Relaxed structures from a DFT study of these cases:
- the C-O pair (interstitial C and interstitial O) in Cu (Fm-3m); 108-site supercell
- interstitial C in Cu (Fm-3m); 108-site supercell
- interstitial O in Cu (Fm-3m); 108-site supercell

They can include metastable forms, forms that only their symmetry keeps from distorting, and reference structures, such as a clean host or a free molecule. Many lattices were held, and may come from another functional. Learned potentials proposed many of the starting structures, and made any amorphous part.

A supercell with interstitial C and interstitial O (1 C, 108 Cu and 1 O atoms), relaxed in r2SCAN:
110
Lattice="0 0 10.7158 10.7158 0 0 0 10.7158 0" pbc="T T T"
Cu 6.922 3.572 0.027
Cu 0.011 1.665 1.797
Cu 3.596 1.746 1.793
Cu 7.099 1.748 1.82
Cu 1.962 3.572 1.778
Cu 5.311 3.572 1.828
Cu 3.596 5.398 1.793
Cu 7.099 5.396 1.82
Cu 0.011 5.479 1.797
Cu 1.81 7.176 1.791
Cu 5.347 7.168 1.797
Cu 8.91 7.188 1.811
Cu 0.007 8.93 1.793
Cu 3.579 8.93 1.792
Cu 7.122 8.93 1.799
Cu 1.81 10.684 1.791
Cu 5.347 10.692 1.797
Cu 8.91 10.672 1.811
C 0.077 3.572 1.863
Cu 8.836 3.572 1.975
Cu 8.897 1.734 3.625
Cu 1.809 1.763 3.595
Cu 5.342 1.759 3.597
Cu 3.594 3.572 3.608
Cu 7.083 3.572 3.628
Cu 1.809 5.381 3.595
Cu 5.342 5.385 3.597
Cu 8.897 5.41 3.625
Cu 0.005 7.176 3.596
Cu 3.572 7.159 3.582
Cu 7.123 7.167 3.59
Cu 1.799 8.93 3.585
Cu 5.345 8.93 3.588
Cu 8.914 8.93 3.591
Cu 0.005 10.684 3.596
Cu 3.572 10.701 3.582
Cu 7.123 10.692 3.59
Cu 10.708 3.572 3.748
Cu 0.007 1.746 5.382
Cu 3.578 1.77 5.364
Cu 7.12 1.765 5.368
Cu 1.822 3.572 5.38
Cu 5.341 3.572 5.373
Cu 8.899 3.572 5.405
Cu 0.007 5.398 5.382
Cu 3.578 5.373 5.364
Cu 7.12 5.379 5.368
Cu 1.796 7.159 5.358
Cu 5.348 7.159 5.366
Cu 8.921 7.17 5.366
Cu 0.006 8.93 5.365
Cu 3.575 8.93 5.361
Cu 7.127 8.93 5.368
Cu 1.796 10.701 5.358
Cu 5.348 10.701 5.366
Cu 8.921 10.689 5.366
Cu 8.919 1.739 7.115
Cu 1.811 1.759 7.128
Cu 5.35 1.768 7.136
Cu 0.042 3.572 7.097
Cu 3.587 3.572 7.127
Cu 7.104 3.572 7.121
Cu 1.811 5.385 7.128
Cu 5.35 5.376 7.136
Cu 8.919 5.405 7.115
Cu 0.011 7.168 7.133
Cu 3.58 7.159 7.134
Cu 7.13 7.162 7.138
Cu 1.802 8.93 7.131
Cu 5.353 8.93 7.139
Cu 8.924 8.93 7.134
Cu 0.011 10.692 7.133
Cu 3.58 10.701 7.134
Cu 7.13 10.697 7.138
Cu 8.957 3.572 8.708
Cu 0.034 1.748 8.885
Cu 3.582 1.765 8.906
Cu 7.118 1.758 8.904
Cu 1.842 3.572 8.869
Cu 5.335 3.572 8.89
Cu 0.034 5.396 8.885
Cu 3.582 5.379 8.906
Cu 7.118 5.386 8.904
Cu 1.804 7.167 8.908
Cu 5.352 7.162 8.916
Cu 8.928 7.178 8.897
Cu 0.013 8.93 8.908
Cu 3.582 8.93 8.913
Cu 7.132 8.93 8.918
Cu 1.804 10.692 8.908
Cu 5.352 10.697 8.916
Cu 8.928 10.682 8.897
Cu 0.189 3.572 10.622
O 8.849 3.572 10.635
Cu 8.916 1.602 10.702
Cu 1.839 1.734 10.683
Cu 5.329 1.739 10.705
Cu 3.619 3.572 10.685
Cu 1.839 5.41 10.683
Cu 5.329 5.405 10.705
Cu 8.916 5.542 10.702
Cu 0.025 7.188 10.696
Cu 3.58 7.17 10.707
Cu 7.111 7.178 10.714
Cu 1.805 8.93 10.7
Cu 5.348 8.93 10.71
Cu 8.92 8.93 10.706
Cu 0.025 10.672 10.696
Cu 3.58 10.689 10.707
Cu 7.111 10.682 10.714

A supercell with interstitial C and interstitial O (1 C, 108 Cu and 1 O atoms), relaxed in r2SCAN:
110
Lattice="0 0 10.7158 10.7158 0 0 0 10.7158 0" pbc="T T T"
Cu 5.358 0.004 1.786
Cu 0 1.581 1.786
Cu 3.611 1.772 1.786
Cu 7.105 1.772 1.786
C 0 3.461 1.786
Cu 1.915 3.559 1.786
Cu 5.358 3.56 1.786
Cu 8.801 3.559 1.786
Cu 0 5.312 1.786
Cu 3.626 5.349 1.786
Cu 7.09 5.349 1.786
O 0 7.206 1.786
Cu 1.979 7.157 1.786
Cu 5.358 7.152 1.786
Cu 8.736 7.157 1.786
Cu 3.618 8.952 1.786
Cu 7.098 8.952 1.786
Cu 0 9.172 1.786
Cu 1.866 10.713 1.786
Cu 8.849 10.713 1.786
Cu 3.593 0.005 3.591
Cu 7.122 0.005 3.591
Cu 1.816 1.767 3.602
Cu 5.358 1.776 3.592
Cu 8.9 1.767 3.602
Cu 3.603 3.561 3.599
Cu 7.113 3.561 3.599
Cu 1.835 5.361 3.621
Cu 5.358 5.356 3.596
Cu 8.881 5.361 3.621
Cu 3.609 7.151 3.607
Cu 7.107 7.151 3.607
Cu 1.822 8.949 3.608
Cu 5.358 8.942 3.593
Cu 8.894 8.949 3.608
Cu 0 3.559 3.701
Cu 0 10.713 3.652
Cu 0 7.157 3.765
Cu 1.805 0.005 5.379
Cu 5.358 0.002 5.372
Cu 8.911 0.005 5.379
Cu 0 1.772 5.397
Cu 3.587 1.783 5.373
Cu 7.129 1.783 5.373
Cu 1.813 3.561 5.389
Cu 5.358 3.563 5.374
Cu 8.903 3.561 5.389
Cu 0 5.349 5.412
Cu 3.593 5.352 5.379
Cu 7.123 5.352 5.379
Cu 5.358 7.15 5.377
Cu 1.821 7.151 5.395
Cu 8.895 7.151 5.395
Cu 3.59 8.938 5.376
Cu 7.126 8.938 5.376
Cu 0 8.952 5.404
Cu 0 0.004 7.144
Cu 3.586 0.002 7.144
Cu 7.129 0.002 7.144
Cu 1.806 1.776 7.144
Cu 5.358 1.776 7.144
Cu 8.91 1.776 7.144
Cu 0 3.56 7.144
Cu 3.588 3.563 7.144
Cu 7.127 3.563 7.144
Cu 1.81 5.356 7.144
Cu 5.358 5.355 7.144
Cu 8.905 5.356 7.144
Cu 3.591 7.15 7.144
Cu 7.125 7.15 7.144
Cu 0 7.152 7.144
Cu 1.807 8.942 7.144
Cu 5.358 8.939 7.144
Cu 8.909 8.942 7.144
Cu 1.805 0.005 8.908
Cu 5.358 0.002 8.915
Cu 8.911 0.005 8.908
Cu 0 1.772 8.891
Cu 3.587 1.783 8.915
Cu 7.129 1.783 8.915
Cu 1.813 3.561 8.899
Cu 5.358 3.563 8.913
Cu 8.903 3.561 8.899
Cu 0 5.349 8.876
Cu 3.593 5.352 8.909
Cu 7.123 5.352 8.909
Cu 5.358 7.15 8.911
Cu 1.821 7.151 8.893
Cu 8.895 7.151 8.893
Cu 3.59 8.938 8.912
Cu 7.126 8.938 8.912
Cu 0 8.952 8.884
Cu 0 7.157 10.522
Cu 0 3.559 10.587
Cu 0 10.713 10.635
Cu 3.593 0.005 10.697
Cu 7.122 0.005 10.697
Cu 1.816 1.767 10.686
Cu 5.358 1.776 10.696
Cu 8.9 1.767 10.686
Cu 3.603 3.561 10.689
Cu 7.113 3.561 10.689
Cu 1.835 5.361 10.667
Cu 5.358 5.356 10.691
Cu 8.881 5.361 10.667
Cu 3.609 7.151 10.681
Cu 7.107 7.151 10.681
Cu 1.822 8.949 10.68
Cu 5.358 8.942 10.695
Cu 8.894 8.949 10.68

A supercell with interstitial C and interstitial O (1 C, 108 Cu and 1 O atoms), relaxed in r2SCAN:
110
Lattice="0 0 10.7158 10.7158 0 0 0 10.7158 0" pbc="T T T"
Cu 1.809 10.687 1.595
Cu 10.676 1.664 1.746
Cu 3.625 1.79 1.756
Cu 7.125 1.776 1.772
C 0.005 3.565 1.791
Cu 1.913 3.6 1.751
Cu 5.376 3.584 1.774
Cu 8.809 3.587 1.78
Cu 3.612 5.379 1.772
Cu 7.12 5.38 1.78
Cu 10.714 5.471 1.784
Cu 1.812 7.142 1.757
Cu 5.367 7.144 1.777
Cu 8.902 7.151 1.779
Cu 3.606 8.909 1.76
Cu 7.132 8.911 1.775
Cu 10.693 8.902 1.763
Cu 5.387 10.704 1.758
Cu 8.877 10.681 1.758
O 1.773 0.017 3.559
Cu 5.385 1.804 3.582
Cu 8.875 1.792 3.597
Cu 1.821 1.974 3.607
Cu 3.629 3.609 3.588
Cu 7.121 3.586 3.592
Cu 1.81 5.38 3.596
Cu 5.372 5.373 3.585
Cu 8.896 5.378 3.598
Cu 3.608 7.125 3.58
Cu 7.134 7.138 3.58
Cu 10.687 7.142 3.598
Cu 1.799 8.761 3.585
Cu 5.384 8.903 3.579
Cu 8.884 8.897 3.587
Cu 3.747 10.71 3.572
Cu 7.132 10.707 3.578
Cu 10.525 10.687 3.595
Cu 10.681 3.6 3.699
Cu 3.603 1.808 5.389
Cu 7.133 1.792 5.379
Cu 10.686 1.79 5.41
Cu 1.802 3.609 5.415
Cu 5.369 3.585 5.378
Cu 8.896 3.582 5.398
Cu 3.593 5.365 5.379
Cu 7.134 5.365 5.378
Cu 10.702 5.379 5.398
Cu 1.794 7.125 5.394
Cu 5.366 7.142 5.374
Cu 8.91 7.142 5.378
Cu 3.596 8.914 5.382
Cu 7.132 8.92 5.377
Cu 10.69 8.909 5.392
Cu 5.381 10.713 5.388
Cu 8.89 10.708 5.398
Cu 1.786 10.71 5.532
Cu 1.796 1.804 7.171
Cu 5.368 1.789 7.154
Cu 8.904 1.782 7.161
Cu 3.592 3.585 7.155
Cu 7.133 3.579 7.155
Cu 10.704 3.584 7.162
Cu 1.799 5.373 7.158
Cu 5.366 5.366 7.152
Cu 8.909 5.37 7.154
Cu 3.588 7.142 7.152
Cu 7.135 7.145 7.151
Cu 10.707 7.144 7.153
Cu 1.793 8.903 7.17
Cu 5.366 8.925 7.152
Cu 8.909 8.92 7.156
Cu 3.602 10.713 7.167
Cu 7.134 10.709 7.156
Cu 10.688 10.704 7.173
Cu 3.593 1.792 8.919
Cu 7.136 1.786 8.922
Cu 10.702 1.776 8.911
Cu 1.806 3.586 8.907
Cu 5.369 3.579 8.919
Cu 8.904 3.58 8.91
Cu 3.592 5.365 8.92
Cu 7.137 5.364 8.923
Cu 10.71 5.38 8.906
Cu 1.794 7.138 8.92
Cu 5.365 7.145 8.921
Cu 8.918 7.142 8.923
Cu 3.591 8.92 8.918
Cu 7.137 8.919 8.923
Cu 10.704 8.911 8.918
Cu 1.792 10.707 8.918
Cu 5.37 10.709 8.92
Cu 8.911 10.702 8.922
Cu 10.71 3.587 10.595
Cu 1.811 1.792 10.661
Cu 5.375 1.782 10.69
Cu 8.895 1.771 10.681
Cu 3.612 3.582 10.681
Cu 7.124 3.58 10.69
Cu 1.812 5.378 10.682
Cu 5.369 5.37 10.695
Cu 8.906 5.378 10.692
Cu 3.592 7.142 10.696
Cu 7.137 7.142 10.704
Cu 10.708 7.151 10.688
Cu 1.801 8.897 10.67
Cu 5.37 8.92 10.695
Cu 8.907 8.912 10.693
Cu 3.612 10.708 10.676
Cu 7.136 10.702 10.697
Cu 10.687 10.681 10.663
